Relaxed structures from a DFT study of Cl on Se's site in free-standing monolayer 2H-WSe2

They can include metastable forms and reference structures, such as a clean host or a free molecule. Learned potentials proposed many of the starting structures, and made any amorphous part.

A slab (ClSe71W36, charge -1, net moment 2 μB), relaxed in r2SCAN+rVV10:
108
Lattice="19.7951 0 0 -9.8975 17.143 0 0 0 19" pbc="T T F"
Se 0.002 1.879 7.672
Se -6.589 13.325 7.744
Se 6.59 13.324 7.744
Se 9.898 13.323 7.735
Se -8.227 16.17 7.696
Se 8.228 16.169 7.695
Se 6.595 1.904 7.765
Se 9.898 1.905 7.776
Se 13.201 1.904 7.764
Se 3.252 1.955 7.806
Se 16.545 1.955 7.805
Se -1.65 4.737 7.792
Se 1.651 4.737 7.792
Se 4.948 4.76 7.779
Se 8.247 4.757 7.778
Se 11.548 4.757 7.777
Se 14.848 4.76 7.777
Se -3.292 7.61 7.769
Se 0.001 7.606 7.772
Se 3.293 7.61 7.77
Se 6.597 7.613 7.772
Se 9.898 7.612 7.769
Se 13.199 7.613 7.771
Se -4.944 10.469 7.764
Se -1.648 10.473 7.768
Se 1.648 10.473 7.768
Se 4.945 10.469 7.764
Se 8.245 10.468 7.756
Se 11.55 10.468 7.756
Se -3.297 13.336 7.761
Se 0 13.334 7.764
Se 3.298 13.336 7.76
Se -4.954 16.206 7.759
Se -1.651 16.195 7.77
Se 1.651 16.194 7.769
Se 4.955 16.206 7.758
W 9.897 17.121 9.297
W 3.272 0.003 9.409
W 6.593 0.004 9.432
W 9.898 -0.001 9.436
W 13.203 0.004 9.431
W 16.524 0.002 9.408
W 8.242 2.849 9.44
W 11.554 2.848 9.44
W 4.971 2.863 9.443
W 14.825 2.863 9.441
W 0 5.71 9.445
W 3.311 5.718 9.445
W 6.598 5.711 9.441
W 9.898 5.712 9.438
W 13.198 5.712 9.439
W 16.485 5.718 9.444
W -4.942 8.567 9.432
W -1.648 8.568 9.435
W 1.649 8.568 9.436
W 4.943 8.567 9.433
W 8.25 8.572 9.43
W 11.546 8.572 9.429
W -6.599 11.43 9.419
W -3.3 11.431 9.427
W 0 11.431 9.43
W 3.3 11.431 9.427
W 6.6 11.43 9.419
W 9.898 11.425 9.413
W -8.246 14.285 9.393
W -4.954 14.291 9.417
W -1.649 14.286 9.429
W 1.65 14.286 9.428
W 4.955 14.291 9.416
W 8.247 14.285 9.393
W -1.507 2.835 9.455
W 1.511 2.836 9.455
Se -8.29 16.214 11.046
Se 8.289 16.214 11.046
Se 3.257 1.917 11.072
Se 6.597 1.894 11.113
Se 9.898 1.901 11.102
Se 13.199 1.894 11.112
Se 16.539 1.917 11.07
Se -1.651 4.77 11.114
Se 1.651 4.771 11.114
Se 4.952 4.76 11.11
Se 8.249 4.758 11.103
Se 11.547 4.758 11.103
Se 14.844 4.76 11.108
Se -3.295 7.623 11.105
Se 0 7.616 11.105
Se 3.296 7.623 11.106
Se 6.6 7.623 11.098
Se 9.898 7.622 11.097
Se 13.196 7.622 11.097
Se -4.952 10.48 11.089
Se -1.65 10.48 11.093
Se 1.651 10.48 11.094
Se 4.952 10.481 11.089
Se 8.251 10.484 11.085
Se 11.545 10.483 11.085
Se -6.609 13.344 11.077
Se -3.308 13.34 11.087
Se 0.001 13.335 11.094
Se 3.309 13.34 11.087
Se 6.61 13.344 11.076
Se 9.898 13.342 11.061
Se -4.975 16.199 11.08
Se -1.655 16.189 11.096
Se 1.657 16.189 11.095
Se 4.977 16.199 11.078
Cl 0.001 2.056 11.328

A slab (ClSe71W36, charge -1), relaxed in HSE06:
108
Lattice="19.7233 0 0 -9.8616 17.0809 0 0 0 19" pbc="T T F"
Se -0.001 1.899 7.596
Se 6.564 1.901 7.825
Se 9.861 1.9 7.83
Se 13.159 1.901 7.826
Se 8.22 4.744 7.834
Se 11.503 4.744 7.834
Se 4.944 4.752 7.822
Se 14.779 4.752 7.822
Se -3.286 7.581 7.826
Se 0 7.567 7.82
Se 3.285 7.581 7.826
Se 6.575 7.593 7.834
Se 9.861 7.591 7.833
Se 13.148 7.593 7.834
Se -4.934 10.437 7.83
Se -1.645 10.43 7.83
Se 1.644 10.43 7.83
Se 4.933 10.437 7.83
Se 8.216 10.436 7.834
Se 11.506 10.436 7.834
Se -6.583 13.292 7.825
Se -3.295 13.288 7.83
Se 0 13.285 7.824
Se 3.294 13.288 7.83
Se 6.582 13.292 7.826
Se 9.861 13.268 7.822
Se -4.953 16.144 7.82
Se -1.651 16.136 7.83
Se 1.65 16.136 7.829
Se 4.952 16.143 7.82
Se 3.238 1.936 7.856
Se 16.483 1.936 7.855
Se -1.654 4.684 7.856
Se 1.654 4.683 7.857
Se -8.279 16.153 7.858
Se 8.277 16.153 7.857
W 3.27 0.008 9.482
W 6.556 0.002 9.487
W 9.861 0.003 9.487
W 13.166 0.002 9.487
W 16.452 0.009 9.482
W -0.001 0.224 9.474
W -1.455 2.737 9.472
W 1.452 2.735 9.474
W 8.213 2.841 9.491
W 11.51 2.841 9.491
W 4.945 2.879 9.491
W 14.778 2.878 9.491
W 0 5.675 9.482
W 3.323 5.69 9.491
W 6.576 5.694 9.494
W 9.861 5.694 9.495
W 13.147 5.694 9.494
W 16.4 5.69 9.491
W -4.924 8.539 9.492
W -1.638 8.524 9.487
W 1.637 8.524 9.487
W 4.923 8.539 9.492
W 8.218 8.539 9.495
W 11.505 8.539 9.495
W -6.573 11.394 9.492
W -3.29 11.385 9.488
W 0 11.386 9.486
W 3.29 11.385 9.488
W 6.572 11.394 9.492
W 9.861 11.384 9.494
W -4.942 14.247 9.487
W -1.645 14.234 9.485
W 1.644 14.234 9.485
W 4.942 14.247 9.487
W 8.239 14.203 9.492
W 11.484 14.203 9.492
Se 3.24 1.917 11.126
Se 16.483 1.917 11.126
Se -1.638 4.693 11.125
Se 1.638 4.693 11.124
Se 0 7.563 11.149
Se -1.642 10.43 11.143
Se 1.642 10.43 11.143
Se -3.294 13.29 11.143
Se 0 13.285 11.146
Se 3.293 13.29 11.143
Se -4.956 16.145 11.149
Se -1.652 16.134 11.143
Se 1.651 16.134 11.143
Se 4.955 16.146 11.149
Se -8.261 16.162 11.124
Se 8.261 16.162 11.125
Se 6.563 1.896 11.154
Se 9.861 1.896 11.15
Se 13.16 1.895 11.155
Se 4.941 4.75 11.165
Se 8.219 4.741 11.153
Se 11.504 4.741 11.154
Se 14.782 4.75 11.165
Se -3.281 7.583 11.155
Se 3.28 7.582 11.155
Se 6.572 7.593 11.154
Se 9.861 7.591 11.157
Se 13.151 7.593 11.154
Se -4.93 10.439 11.151
Se 4.929 10.439 11.151
Se 8.214 10.438 11.154
Se 11.508 10.438 11.154
Se -6.579 13.295 11.155
Se 6.578 13.295 11.155
Se 9.862 13.272 11.165
Cl 0.004 1.899 11.404

A slab (ClSe71W36, charge -1, net moment 2 μB), relaxed in HSE06:
108
Lattice="19.7233 0 0 -9.8616 17.0809 0 0 0 19" pbc="T T F"
Se 0.001 1.869 7.668
Se 8.215 10.431 7.746
Se 11.509 10.431 7.746
Se -6.563 13.276 7.736
Se 6.564 13.276 7.736
Se 9.862 13.275 7.726
Se -8.185 16.109 7.685
Se 8.186 16.109 7.684
Se 6.571 1.899 7.759
Se 9.862 1.899 7.768
Se 13.153 1.899 7.758
Se 3.235 1.951 7.806
Se 16.489 1.952 7.806
Se -1.644 4.716 7.789
Se 1.643 4.716 7.79
Se 4.931 4.743 7.77
Se 8.217 4.74 7.769
Se 11.505 4.74 7.768
Se 14.792 4.744 7.769
Se -3.281 7.581 7.762
Se 0 7.578 7.764
Se 3.281 7.581 7.763
Se 6.572 7.586 7.762
Se 9.862 7.585 7.759
Se 13.151 7.586 7.761
Se -4.926 10.431 7.754
Se -1.642 10.434 7.758
Se 1.642 10.434 7.758
Se 4.926 10.431 7.754
Se -3.285 13.288 7.752
Se 0 13.286 7.756
Se 3.285 13.288 7.752
Se -4.934 16.148 7.752
Se -1.645 16.137 7.762
Se 1.645 16.137 7.762
Se 4.935 16.148 7.751
W 9.862 17.045 9.278
W 3.266 0.004 9.402
W 6.569 0.004 9.422
W 9.862 0 9.424
W 13.155 0.004 9.421
W 16.458 0.004 9.401
W 8.213 2.84 9.429
W 11.511 2.84 9.428
W 4.953 2.856 9.434
W 14.769 2.857 9.432
W -0.001 5.692 9.436
W 3.302 5.695 9.434
W 6.575 5.692 9.428
W 9.862 5.692 9.426
W 13.148 5.693 9.428
W 16.421 5.696 9.434
W -4.925 8.537 9.419
W -1.641 8.538 9.423
W 1.642 8.538 9.423
W 4.925 8.537 9.42
W 8.219 8.541 9.416
W 11.505 8.541 9.416
W -6.574 11.387 9.407
W -3.288 11.389 9.414
W 0 11.389 9.417
W 3.288 11.39 9.414
W 6.574 11.387 9.407
W 9.862 11.385 9.399
W -8.215 14.233 9.38
W -4.935 14.239 9.406
W -1.643 14.234 9.417
W 1.644 14.235 9.417
W 4.935 14.24 9.405
W 8.215 14.233 9.38
W -1.495 2.824 9.452
W 1.498 2.823 9.453
Se 9.862 13.295 11.044
Se -8.259 16.154 11.029
Se 8.259 16.154 11.028
Se 3.246 1.91 11.06
Se 6.574 1.889 11.099
Se 9.862 1.895 11.087
Se 13.149 1.889 11.099
Se 16.478 1.911 11.058
Se 4.937 4.746 11.096
Se 8.22 4.743 11.088
Se 11.504 4.743 11.087
Se 14.786 4.746 11.095
Se -1.647 4.758 11.103
Se 1.646 4.758 11.103
Se -3.285 7.596 11.088
Se 0 7.591 11.091
Se 3.285 7.595 11.089
Se 6.576 7.597 11.082
Se 9.862 7.596 11.08
Se 13.148 7.597 11.081
Se -4.933 10.442 11.073
Se -1.645 10.442 11.077
Se 1.645 10.442 11.078
Se 4.933 10.443 11.073
Se 8.221 10.446 11.068
Se 11.503 10.446 11.068
Se -6.585 13.295 11.06
Se -3.295 13.29 11.072
Se 0 13.286 11.078
Se 3.296 13.291 11.072
Se 6.586 13.295 11.059
Se -4.955 16.139 11.068
Se -1.649 16.13 11.081
Se 1.65 16.13 11.08
Se 4.955 16.139 11.067
Cl 0.002 2.066 11.332

A slab (ClSe71W36, charge -1), relaxed in HSE06:
108
Lattice="19.7233 0 0 -9.8616 17.0809 0 0 0 19" pbc="T T F"
Se -0.003 1.911 7.552
Se -8.215 16.117 7.624
Se 8.216 16.119 7.628
Se 3.226 1.941 7.738
Se 6.554 1.906 7.712
Se 9.862 1.902 7.709
Se 13.169 1.906 7.713
Se 16.496 1.94 7.739
Se 4.933 4.744 7.707
Se 8.217 4.742 7.713
Se 11.507 4.742 7.713
Se 14.791 4.743 7.708
Se -3.28 7.581 7.703
Se 0.001 7.566 7.707
Se 3.281 7.582 7.702
Se 6.572 7.586 7.708
Se 9.862 7.585 7.703
Se 13.152 7.585 7.708
Se -4.928 10.432 7.694
Se -1.641 10.429 7.701
Se 1.642 10.429 7.701
Se 4.929 10.433 7.694
Se 8.215 10.429 7.69
Se 11.509 10.429 7.689
Se -6.57 13.279 7.674
Se -3.285 13.285 7.689
Se 0.001 13.286 7.694
Se 3.286 13.286 7.69
Se 6.57 13.279 7.674
Se 9.862 13.27 7.666
Se -4.936 16.144 7.68
Se -1.646 16.139 7.7
Se 1.647 16.139 7.701
Se 4.938 16.144 7.682
Se -1.638 4.673 7.778
Se 1.639 4.669 7.781
W 0.006 0.062 9.199
W -6.575 11.391 9.348
W 6.575 11.392 9.348
W 9.862 11.385 9.341
W -4.937 14.24 9.34
W 4.938 14.24 9.341
W 8.225 14.234 9.317
W 11.499 14.235 9.317
W -6.603 17.071 9.327
W 6.603 17.073 9.33
W 6.561 -0.001 9.358
W 9.862 0.002 9.363
W 13.163 -0.001 9.359
W -1.478 2.733 9.42
W 1.473 2.725 9.42
W 8.212 2.842 9.371
W 11.511 2.842 9.371
W 4.926 2.872 9.381
W 14.798 2.872 9.382
W 0 5.695 9.393
W 3.319 5.701 9.376
W 6.572 5.691 9.373
W 9.862 5.693 9.371
W 13.152 5.69 9.373
W 16.406 5.699 9.377
W -4.924 8.542 9.363
W -1.637 8.531 9.366
W 1.638 8.531 9.366
W 4.924 8.542 9.363
W 8.219 8.54 9.361
W 11.505 8.54 9.361
W -3.289 11.388 9.353
W 0 11.389 9.356
W 3.29 11.388 9.354
W -1.644 14.235 9.353
W 1.645 14.235 9.354
Se 3.245 1.875 11.019
Se 6.56 1.89 11.029
Se 9.861 1.894 11.029
Se 13.162 1.89 11.03
Se 16.477 1.876 11.02
Se -1.654 4.73 11.022
Se 1.655 4.726 11.02
Se 4.935 4.75 11.049
Se 8.218 4.742 11.031
Se 11.505 4.742 11.032
Se 14.789 4.75 11.05
Se -3.285 7.598 11.034
Se 0.001 7.593 11.043
Se 3.286 7.598 11.035
Se 6.574 7.598 11.024
Se 9.862 7.596 11.025
Se 13.149 7.598 11.024
Se -4.935 10.447 11.015
Se -1.645 10.442 11.016
Se 1.645 10.441 11.016
Se 4.935 10.447 11.015
Se 8.22 10.448 11.011
Se 11.504 10.448 11.011
Se -6.591 13.304 10.998
Se -3.298 13.292 11.007
Se 0 13.288 11.015
Se 3.298 13.292 11.008
Se 6.591 13.304 10.999
Se 9.862 13.296 10.985
Se -4.964 16.135 11.001
Se -1.652 16.13 11.017
Se 1.652 16.13 11.017
Se 4.965 16.135 11.003
Se -8.285 16.181 10.955
Se 8.289 16.181 10.953
Cl -0.008 2.228 11.448

A slab (ClSe71W36, charge -2, net moment 1 μB), relaxed in r2SCAN+rVV10:
108
Lattice="19.7951 0 0 -9.8975 17.143 0 0 0 19" pbc="T T F"
Se 0 1.875 7.48
Se -8.23 16.171 7.605
Se 8.23 16.171 7.605
Se 6.591 1.905 7.692
Se 9.898 1.904 7.706
Se 13.205 1.905 7.692
Se 4.958 4.765 7.707
Se 8.251 4.755 7.71
Se 11.546 4.755 7.71
Se 14.838 4.765 7.707
Se -3.288 7.609 7.696
Se 0 7.577 7.713
Se 3.289 7.609 7.696
Se 6.596 7.615 7.705
Se 9.898 7.613 7.7
Se 13.2 7.615 7.705
Se -4.943 10.468 7.694
Se -1.645 10.462 7.704
Se 1.646 10.462 7.704
Se 4.944 10.468 7.694
Se 8.244 10.47 7.684
Se 11.552 10.47 7.684
Se -6.587 13.328 7.668
Se -3.296 13.334 7.688
Se 0 13.33 7.693
Se 3.296 13.334 7.688
Se 6.588 13.327 7.668
Se 9.898 13.322 7.653
Se -4.955 16.211 7.679
Se -1.652 16.194 7.7
Se 1.652 16.194 7.7
Se 4.955 16.211 7.679
Se 3.224 1.976 7.763
Se 16.572 1.975 7.763
Se -1.657 4.686 7.778
Se 1.658 4.686 7.777
W 0 0.036 9.178
W -6.598 11.435 9.346
W 6.599 11.435 9.346
W 9.898 11.431 9.337
W -4.954 14.296 9.34
W 4.954 14.296 9.34
W 8.252 14.288 9.309
W 11.543 14.288 9.309
W -6.632 17.14 9.325
W 6.632 17.14 9.324
W 6.588 0.005 9.359
W 13.208 0.005 9.359
W -1.384 2.739 9.414
W 1.385 2.74 9.414
W 8.241 2.842 9.37
W 11.555 2.842 9.37
W 4.985 2.879 9.375
W 14.811 2.879 9.375
W 0.001 5.696 9.398
W 3.345 5.733 9.379
W 6.603 5.712 9.372
W 9.898 5.713 9.37
W 13.193 5.712 9.372
W 16.451 5.733 9.379
W -4.935 8.568 9.365
W -1.646 8.556 9.372
W 1.647 8.556 9.372
W 4.936 8.568 9.364
W 8.25 8.576 9.359
W 11.546 8.576 9.359
W -3.3 11.43 9.356
W 0 11.429 9.361
W 3.301 11.43 9.356
W -1.649 14.284 9.357
W 1.65 14.284 9.356
W 0 17.141 9.365
Se -8.316 16.24 10.948
Se 8.316 16.239 10.948
Se 3.24 1.918 10.991
Se 6.594 1.891 11.046
Se 9.898 1.898 11.032
Se 13.202 1.891 11.046
Se 16.556 1.917 10.991
Se -1.672 4.737 11.035
Se 1.673 4.737 11.034
Se 4.963 4.764 11.046
Se 8.252 4.756 11.033
Se 11.544 4.756 11.033
Se 14.833 4.764 11.047
Se -3.296 7.624 11.049
Se 0.001 7.602 11.048
Se 3.297 7.624 11.049
Se 6.601 7.626 11.026
Se 9.898 7.625 11.026
Se 13.195 7.626 11.026
Se -4.953 10.484 11.017
Se -1.65 10.476 11.022
Se 1.651 10.476 11.022
Se 4.954 10.484 11.017
Se 8.251 10.491 11.011
Se 11.545 10.491 11.011
Se -3.311 13.342 11.013
Se 0 13.335 11.023
Se 3.312 13.342 11.013
Se -6.614 13.356 10.997
Se 6.615 13.356 10.997
Se 9.898 13.351 10.981
Se -4.987 16.203 11.003
Se -1.659 16.188 11.022
Se 1.659 16.188 11.022
Se 4.987 16.203 11.002
Cl 0.002 2.149 11.52

A slab (ClSe71W36, charge -2, net moment 1 μB), relaxed in r2SCAN+rVV10:
108
Lattice="19.7951 0 0 -9.8975 17.143 0 0 0 19" pbc="T T F"
Se -0.018 1.895 7.364
Se 13.191 1.903 7.543
Se 16.497 1.927 7.499
Se -1.654 4.772 7.509
Se 14.839 4.767 7.542
Se 6.595 13.329 7.543
Se 9.899 13.324 7.543
Se -8.243 16.182 7.511
Se 4.956 16.194 7.535
Se 8.27 16.181 7.501
Se 6.581 1.903 7.57
Se 9.89 1.905 7.571
Se 4.952 4.764 7.584
Se 8.243 4.758 7.584
Se 11.541 4.76 7.566
Se -3.295 7.623 7.555
Se 0.013 7.593 7.567
Se 3.289 7.605 7.57
Se 6.592 7.617 7.584
Se 9.894 7.617 7.574
Se 13.196 7.622 7.563
Se -4.947 10.477 7.565
Se -1.645 10.472 7.566
Se 1.649 10.467 7.574
Se 4.945 10.469 7.572
Se 8.244 10.472 7.567
Se 11.549 10.474 7.564
Se -6.593 13.335 7.555
Se -3.301 13.339 7.566
Se -0.002 13.332 7.565
Se 3.297 13.331 7.56
Se -4.965 16.214 7.567
Se -1.657 16.194 7.574
Se 1.646 16.19 7.559
Se 3.195 1.972 7.68
Se 1.656 4.636 7.68
W 0.042 0.08 9.101
W -1.564 2.852 9.099
W 6.587 0.004 9.239
W 9.901 -0.002 9.231
W 13.207 0.002 9.209
W 16.529 0.02 9.165
W 8.239 2.843 9.242
W 11.555 2.85 9.225
W 14.849 2.859 9.19
W -0.029 5.69 9.229
W 6.596 5.713 9.249
W 9.901 5.712 9.238
W 13.199 5.713 9.22
W 16.496 5.705 9.202
W -4.943 8.569 9.225
W -1.641 8.561 9.225
W 1.648 8.559 9.239
W 4.932 8.571 9.242
W 8.248 8.575 9.238
W 11.549 8.572 9.231
W -6.597 11.435 9.225
W -3.298 11.429 9.228
W -0.001 11.429 9.231
W 3.3 11.432 9.231
W 6.596 11.439 9.226
W 9.898 11.431 9.221
W -4.953 14.298 9.225
W -1.649 14.285 9.231
W 1.651 14.287 9.225
W 4.956 14.294 9.209
W 8.251 14.287 9.191
W 11.539 14.29 9.203
W -6.634 17.13 9.229
W 4.986 2.884 9.257
W 3.341 5.732 9.257
W 1.325 2.667 9.355
Se 16.592 1.927 10.809
Se 8.316 16.263 10.809
Se 3.259 1.916 10.887
Se 6.597 1.893 10.924
Se 9.907 1.901 10.895
Se 13.227 1.901 10.877
Se -1.645 4.692 10.864
Se 1.64 4.72 10.887
Se 14.859 4.747 10.869
Se 4.955 4.765 10.927
Se 8.254 4.757 10.904
Se 11.559 4.755 10.891
Se -3.29 7.597 10.882
Se -0.006 7.589 10.895
Se 3.289 7.624 10.924
Se 6.597 7.627 10.904
Se 9.901 7.621 10.899
Se 13.203 7.615 10.889
Se -4.948 10.476 10.888
Se -1.649 10.467 10.889
Se 1.648 10.475 10.894
Se 4.951 10.486 10.895
Se 8.248 10.489 10.891
Se 11.547 10.484 10.889
Se -3.306 13.338 10.89
Se 0.003 13.335 10.893
Se 3.311 13.347 10.885
Se -6.612 13.351 10.883
Se 6.61 13.362 10.878
Se 9.891 13.351 10.87
Se -8.305 16.229 10.866
Se -4.977 16.2 10.895
Se -1.651 16.189 10.894
Se 1.667 16.194 10.885
Se 4.994 16.217 10.852
Cl 0.234 2.038 11.636

A slab (ClSe71W36, charge -2, net moment 1 μB), relaxed in r2SCAN+rVV10:
108
Lattice="19.7951 0 0 -9.8975 17.143 0 0 0 19" pbc="T T F"
Se 8.22 16.138 7.616
Se 3.322 1.921 7.841
Se 13.199 1.906 7.845
Se 16.505 1.893 7.841
Se -1.646 4.725 7.841
Se 14.859 4.75 7.848
Se 1.661 4.764 7.81
Se 8.255 4.765 7.849
Se -1.65 10.471 7.843
Se 1.651 10.474 7.849
Se 4.944 10.476 7.842
Se 8.248 10.473 7.843
Se 11.545 10.485 7.847
Se -6.612 13.346 7.842
Se -3.303 13.331 7.85
Se 3.306 13.335 7.843
Se 9.884 13.342 7.848
Se -4.945 16.188 7.828
Se -1.648 16.188 7.847
Se 1.647 16.182 7.834
Se 0.033 1.84 7.883
Se 6.609 1.906 7.853
Se 9.903 1.9 7.852
Se 4.958 4.771 7.854
Se 11.553 4.761 7.853
Se -3.294 7.606 7.854
Se 0.001 7.601 7.857
Se 3.303 7.616 7.854
Se 6.601 7.624 7.852
Se 9.901 7.621 7.853
Se 13.199 7.616 7.855
Se -4.95 10.476 7.851
Se 0.002 13.329 7.85
Se 6.623 13.337 7.878
Se -8.272 16.231 7.866
Se 4.98 16.214 7.883
W 3.349 0.034 9.502
W 13.159 0.01 9.509
W 18.151 2.839 9.498
W 1.71 2.92 9.492
W 4.959 2.866 9.513
W 8.258 2.864 9.513
W 11.553 2.855 9.513
W 14.837 2.852 9.514
W -3.286 5.692 9.516
W 0.017 5.672 9.507
W 3.279 5.706 9.515
W 6.611 5.721 9.515
W 9.899 5.714 9.515
W 13.211 5.704 9.515
W -4.945 8.569 9.513
W -1.647 8.573 9.511
W 1.652 8.57 9.511
W 4.95 8.579 9.514
W 8.25 8.577 9.515
W 11.549 8.583 9.514
W -6.604 11.438 9.51
W -3.294 11.423 9.51
W -0.005 11.419 9.51
W 3.301 11.43 9.512
W 6.597 11.393 9.513
W 9.886 11.416 9.512
W -4.956 14.296 9.507
W -1.649 14.285 9.51
W 1.655 14.287 9.51
W 4.947 14.281 9.509
W 11.536 14.297 9.501
W 8.264 14.44 9.511
W 9.641 16.977 9.473
W -3.304 17.128 9.51
W 0.007 17.129 9.511
W 6.788 17.085 9.496
Cl 0.034 1.876 11.065
Se 6.623 13.343 11.144
Se -8.292 16.242 11.112
Se 4.99 16.218 11.126
Se 3.314 1.918 11.169
Se 6.609 1.902 11.17
Se 9.903 1.898 11.173
Se 13.198 1.9 11.179
Se 16.509 1.881 11.17
Se -1.638 4.726 11.175
Se 14.859 4.748 11.181
Se 1.65 4.763 11.206
Se 4.956 4.771 11.174
Se 8.254 4.763 11.18
Se 11.553 4.759 11.176
Se -3.292 7.609 11.172
Se 0.001 7.597 11.162
Se 3.3 7.618 11.173
Se 6.601 7.624 11.178
Se 9.902 7.622 11.177
Se 13.2 7.617 11.173
Se -4.951 10.48 11.171
Se -1.65 10.472 11.178
Se 1.65 10.474 11.174
Se 4.943 10.477 11.185
Se 8.25 10.476 11.184
Se 11.546 10.489 11.177
Se -3.305 13.333 11.168
Se 0.002 13.329 11.17
Se 3.307 13.338 11.177
Se 9.886 13.35 11.164
Se -6.615 13.352 11.168
Se -4.951 16.188 11.183
Se -1.649 16.187 11.174
Se 1.649 16.181 11.186
Se 8.216 16.171 11.384

A slab (ClSe71W36, charge -2, net moment 1 μB), relaxed in HSE06:
108
Lattice="19.7233 0 0 -9.8616 17.0809 0 0 0 19" pbc="T T F"
Se -0.002 1.9 7.572
Se 3.264 1.935 7.837
Se 6.568 1.897 7.813
Se 9.86 1.9 7.825
Se 13.151 1.897 7.81
Se 8.216 4.745 7.828
Se 11.497 4.745 7.825
Se 4.941 4.751 7.823
Se 14.769 4.758 7.812
Se -3.286 7.59 7.81
Se 0.001 7.556 7.819
Se 3.282 7.588 7.813
Se 6.57 7.597 7.83
Se 9.858 7.594 7.827
Se 13.144 7.599 7.825
Se -4.933 10.438 7.825
Se -1.641 10.426 7.825
Se 1.643 10.428 7.826
Se 4.929 10.439 7.826
Se 8.211 10.439 7.83
Se 11.504 10.44 7.829
Se -6.577 13.29 7.813
Se -3.29 13.286 7.822
Se 0.002 13.283 7.817
Se 3.294 13.289 7.825
Se 6.575 13.292 7.813
Se 9.861 13.273 7.824
Se -8.266 16.136 7.841
Se -4.948 16.141 7.813
Se -1.647 16.133 7.822
Se 1.654 16.135 7.824
Se 4.961 16.146 7.818
Se 16.471 1.95 7.858
Se -1.671 4.681 7.864
Se 1.658 4.661 7.874
Se 8.296 16.161 7.873
W 3.277 0.009 9.471
W 6.563 0.003 9.478
W 9.864 0 9.48
W 13.168 0.005 9.481
W 16.45 0.024 9.479
W 0.065 0.248 9.469
W -1.452 2.723 9.467
W 1.473 2.661 9.467
W 8.208 2.839 9.484
W 11.513 2.84 9.483
W 4.96 2.869 9.485
W 14.748 2.886 9.482
W -0.012 5.666 9.48
W 3.323 5.71 9.484
W 6.575 5.698 9.487
W 9.859 5.695 9.486
W 13.138 5.7 9.484
W 16.378 5.713 9.482
W -4.921 8.537 9.483
W -1.64 8.52 9.482
W 1.64 8.523 9.483
W 4.915 8.542 9.487
W 8.215 8.542 9.489
W 11.502 8.541 9.487
W -6.571 11.4 9.484
W -3.286 11.384 9.48
W 0.001 11.386 9.48
W 3.287 11.386 9.483
W 6.565 11.4 9.487
W 9.858 11.384 9.488
W -4.94 14.24 9.478
W -1.64 14.232 9.478
W 1.644 14.233 9.479
W 4.944 14.244 9.483
W 8.221 14.195 9.484
W 11.502 14.196 9.485
Se 3.266 1.906 11.135
Se 9.861 1.896 11.139
Se 16.464 1.933 11.117
Se -1.662 4.693 11.11
Se 1.646 4.662 11.095
Se 8.216 4.742 11.144
Se 11.499 4.742 11.144
Se -0.001 7.555 11.143
Se 6.568 7.597 11.147
Se 9.859 7.592 11.148
Se 13.147 7.598 11.144
Se -4.93 10.439 11.14
Se -1.641 10.427 11.136
Se 1.64 10.429 11.139
Se 4.926 10.441 11.146
Se 8.21 10.44 11.146
Se 11.507 10.441 11.145
Se -3.29 13.288 11.135
Se 0.001 13.284 11.14
Se 3.292 13.292 11.138
Se -8.24 16.149 11.131
Se -4.952 16.143 11.136
Se -1.649 16.132 11.134
Se 1.654 16.134 11.135
Se 4.96 16.149 11.142
Se 8.287 16.171 11.098
Se 6.568 1.89 11.152
Se 13.151 1.893 11.154
Se 4.938 4.749 11.151
Se 14.769 4.758 11.155
Se -3.283 7.591 11.156
Se 3.277 7.587 11.158
Se -6.571 13.294 11.153
Se 6.572 13.295 11.158
Se 9.861 13.276 11.151
Cl -0.022 1.912 11.428
